Relaxed structures from a DFT study of these cases:
- a Si dangling bond (backed by one Ge, one O and one Si) with As in place of the Si near the interface of HfO2/SiO2 on Si0.75Ge0.25(001) strained to Si
- a Si dangling bond (backed by one Ge, one O and one Si) near the interface of HfO2/SiO2 on Si0.75Ge0.25(001) strained to Si

They can include metastable forms and reference structures, such as a clean host or a free molecule. Learned potentials proposed many of the starting structures, and made any amorphous part.

A periodic cell (AsGe22H3Hf33O130Si99, charge -2), relaxed in HSE06:
288
Lattice="10.8885 0 0 0 10.8885 0 1.0626 -0.3853 38.1647" pbc="T T T"
O 2.89 2.789 0.1
O 8.364 8.163 0.142
Si 4.092 3.888 0.24
Si 9.524 9.301 0.208
Si 2.052 7.105 0.301
Si 4.122 9.428 0.313
Si 1.645 1.773 0.364
Si 7.252 7.018 0.428
Si 7.543 1.835 0.517
Si 9.185 3.602 0.523
Si 0.302 8.187 1.516
Ge 2.886 0.094 1.585
Si 5.728 2.819 1.64
Si 3.126 5.549 1.646
Si 8.572 0.087 1.653
Ge 5.644 8.225 1.665
Ge 0.121 2.799 1.796
Ge 8.36 5.432 1.766
Si 4.357 1.421 2.977
Ge 1.621 4.262 3.023
Si 9.874 6.841 2.986
Si 1.574 9.562 3.007
Ge 7.082 9.66 3.004
Si 4.39 6.841 3.137
Si 9.821 1.331 3.203
Si 6.972 4.134 3.169
Si 5.683 0.096 4.412
Ge 2.998 2.79 4.393
Si 2.977 8.246 4.402
Ge 8.472 8.211 4.383
Si 0.321 0.005 4.505
Si 8.413 2.764 4.462
Si 5.714 5.522 4.549
Si 0.278 5.574 4.462
Si 1.655 1.42 5.841
Si 7.044 1.422 5.798
Si 4.327 4.158 5.826
Si 9.815 4.162 5.801
Si 1.64 6.913 5.805
Si 4.353 9.6 5.801
Si 9.81 9.573 5.815
Si 7.109 6.883 5.861
Si 3.041 0.099 7.204
Ge 8.433 0.063 7.183
Si 0.291 2.809 7.189
Ge 5.684 2.779 7.194
Ge 2.989 5.542 7.214
Si 8.499 5.538 7.2
Ge 0.259 8.22 7.224
Si 5.729 8.255 7.205
Si 4.36 1.427 8.637
Si 9.819 1.457 8.552
Si 1.629 4.163 8.603
Ge 7.094 4.188 8.57
Si 4.407 6.881 8.603
Si 9.804 6.862 8.648
Ge 1.646 9.648 8.607
Si 7.083 9.589 8.608
Si 5.77 0.09 9.979
Si 11.123 0.132 9.956
Ge 8.44 2.766 9.993
Si 3.045 2.865 9.97
Si 0.29 5.508 9.998
Si 5.763 5.542 9.99
Ge 3.022 8.219 10.009
Si 8.452 8.261 9.996
Si 1.62 1.518 11.235
Si 9.778 4.18 11.338
Si 4.448 9.614 11.316
Si 7.083 1.41 11.448
Si 4.453 4.183 11.396
Si 1.626 6.854 11.405
Si 7.122 6.882 11.367
Si 9.785 9.668 11.368
Ge 3.034 0.163 12.539
Ge 11.11 2.787 12.685
Si 3.062 5.551 12.734
Si 11.122 8.249 12.699
Si 8.424 0.067 12.849
Si 5.795 2.81 12.842
Ge 8.482 5.532 12.814
Ge 5.76 8.233 12.77
Si 1.722 9.609 13.87
Ge 1.601 4.248 14.023
Si 4.365 1.397 14.091
Si 9.829 1.404 14.186
Si 4.307 6.94 14.188
Si 9.949 6.884 14.181
Si 7.17 4.136 14.298
Ge 7.107 9.571 14.352
Si 2.684 2.546 15.24
Si 0.628 0.182 15.292
As 0.937 6.146 15.307
Si 3.325 8.781 15.343
Si 5.111 10.459 15.406
Si 5.913 5.799 15.467
Si 8.327 7.866 15.625
O 1.657 1.37 15.731
Si 8.791 2.921 15.658
O 7.107 6.819 15.912
O 3.143 3.253 16.623
O 9.825 3.765 16.569
O 7.877 1.991 16.675
O 11.254 10.231 16.686
H 5.373 0.001 16.809
O 2.579 8.696 16.837
O 5.135 5.447 16.865
O 8.915 8.191 17.13
Si 1.315 9.321 17.652
O 6.047 3.284 17.979
O 9.871 5.882 17.974
Si 7.488 2.555 18.142
Si 2.461 3.384 18.089
O 0.925 3.835 18.084
Si 10.162 4.268 18.218
Si 5.133 4.584 18.217
Si 9.806 7.445 18.273
O 11.262 8.177 18.317
O 8.721 3.428 18.724
O 2.65 1.933 18.793
O 3.616 4.351 18.771
O 1.951 10.234 18.84
O 7.124 1.348 19.137
O 5.948 5.385 19.386
Si 2.026 0.741 19.649
O 9.074 7.66 19.755
O 11.397 1.207 20.009
O 10.452 4.527 19.97
O 6.612 9.915 20.16
Si 7.43 0.422 20.388
O 9.047 0.231 20.48
Si 6.283 5.103 20.924
O 2.863 0.546 21.024
Si 10.302 0.985 21.134
Si 9.194 7.896 21.337
O 7.728 4.604 21.427
Hf 5.921 8.685 21.485
O 5.183 4.072 21.555
O 6.178 6.577 21.611
Hf 9.749 4.421 21.67
O 7.047 1.057 21.818
O 3.169 5.72 21.819
O 10.267 8.934 21.775
O 9.941 2.366 21.983
O 4.037 8.206 22.043
O 7.801 8.365 22.139
O 9.387 6.494 22.209
O 2.772 3.107 22.32
Si 3.811 4.325 22.328
O 1.454 7.653 22.32
O 10.934 0.248 22.445
Si 2.92 7.146 22.519
O 5.331 10.198 22.742
Hf 3.08 0.985 22.911
O 11.206 4.707 23.194
Hf 7.535 6.45 23.339
Hf 11.504 9.225 23.272
O 2.518 9.923 23.445
Hf 6.505 0.773 23.687
O 4.835 1.895 23.72
O 1.516 1.762 23.845
Hf 10.353 1.535 24.02
O 3.772 4.557 23.984
O 6.373 4.91 23.971
O 8.774 4.801 24.143
O 5.814 7.522 24.114
O 8.325 1.92 24.154
O 3.263 7.165 24.193
Hf 1.765 3.78 24.268
Hf 4.376 9.12 24.26
Hf 10.35 5.99 24.755
O 8.613 7.355 24.837
O 11.366 7.821 24.801
O 10.573 10.614 24.862
Hf 7.449 3.558 25.139
Hf 4.982 5.878 25.115
O 6.154 10.076 25.053
O 3.662 0.29 25.224
O 10.943 3.019 25.38
O 1.296 5.453 25.512
O 6.503 1.611 25.69
Hf 4.473 2.159 25.842
O 2.643 2.972 26.016
O 5.524 3.968 26.106
Hf 2.065 7.271 26.123
O 3.635 8.719 26.165
O 6.617 6.248 26.468
O 3.672 5.98 26.635
O 8.558 9.727 26.627
O 9.747 5.993 26.679
Hf 8.254 7.526 26.833
Hf 10.475 10.401 26.904
Hf 6.783 10.614 26.89
O 1.408 0.74 27.012
O 1.226 9.096 27.005
Hf 2.972 10.432 27.04
O 7.925 3.717 27.051
O 9.884 1.425 27.203
Hf 0.886 2.68 27.266
O 4.62 0.886 27.507
O 6.449 8.804 27.708
Hf 6.454 4.884 28.023
O 9.928 7.913 28.118
O 1.843 6.844 28.184
O 7.211 1.109 28.334
O 10.34 3.895 28.319
Hf 8.823 2.48 28.514
O 2.191 3.755 28.452
O 4.852 3.663 28.646
Hf 3.32 5.445 28.617
O 7.992 6.135 28.649
Hf 9.927 5.855 28.819
O 5.161 6.38 28.98
O 2.73 9.667 29.01
O 10.571 10.301 29.008
Hf 11.664 8.491 29.098
Hf 5.545 1.85 29.345
O 0.885 1.846 29.525
Hf 5.735 8.309 29.529
O 7.251 3.443 29.555
O 5.351 10.457 29.8
O 3.686 1.477 30.063
O 10.993 6.93 30.239
Hf 2.325 2.955 30.339
O 9.222 1.839 30.405
O 2.837 5.094 30.513
O 7.344 8.205 30.529
Hf 10.852 0.463 30.716
Hf 3.55 10.33 30.662
O 9.515 4.595 30.915
O 4.381 8.456 31.043
O 0.885 9.335 31.016
O 5.829 2.463 31.397
Hf 7.897 3.22 31.532
O 1.912 0.814 31.768
O 1.05 3.657 31.821
Si 10.565 4.46 32.12
Si 7.693 8.403 32.09
O 3.502 3.384 32.202
O 7.064 4.905 32.251
O 9.153 7.845 32.347
Hf 11.141 7.843 32.273
O 9.861 0.081 32.429
O 2.382 7.193 32.406
O 7.449 9.944 32.488
Hf 2.494 5.168 32.603
Si 4.81 2.584 32.667
O 11.226 5.79 32.743
O 7.806 1.7 32.79
O 6.498 7.579 32.914
O 3.203 9.825 32.854
O 4.223 1.115 33.05
Si 8.399 0.241 33.087
Si 2.723 0.456 33.149
O 4.731 5.94 33.107
Hf 4.045 7.935 33.102
O 9.787 3.566 33.256
Si 6.378 5.929 33.258
O 5.421 3.294 34.003
O 11.186 8.688 34.073
O 1.923 0.771 34.481
O 2.436 5.205 34.569
O 8.264 0.066 34.713
O 7.196 5.842 34.669
Si 9.998 3.425 34.909
O 3.415 7.614 34.962
O 11.523 2.871 35.257
O 8.809 2.492 35.436
O 9.636 4.901 35.446
O 9.271 7.458 35.403
O 3.496 2.526 35.499
Si 5.121 2.784 35.54
Si 10.767 8.131 35.519
Si 1.97 1.94 35.615
Si 8.496 6.057 35.636
Si 2.45 6.452 35.596
Si 7.819 1.236 35.734
O 6.209 1.562 35.671
O 11.831 6.973 35.88
O 5.466 3.782 36.783
O 10.838 9.209 36.763
O 1.902 1.255 37.077
O 2.878 5.909 37.068
O 7.893 6.008 37.139
O 8.139 0.792 37.242
H 5.838 9.621 37.274
H 10.732 3.649 37.364
O 4.076 7.949 37.98
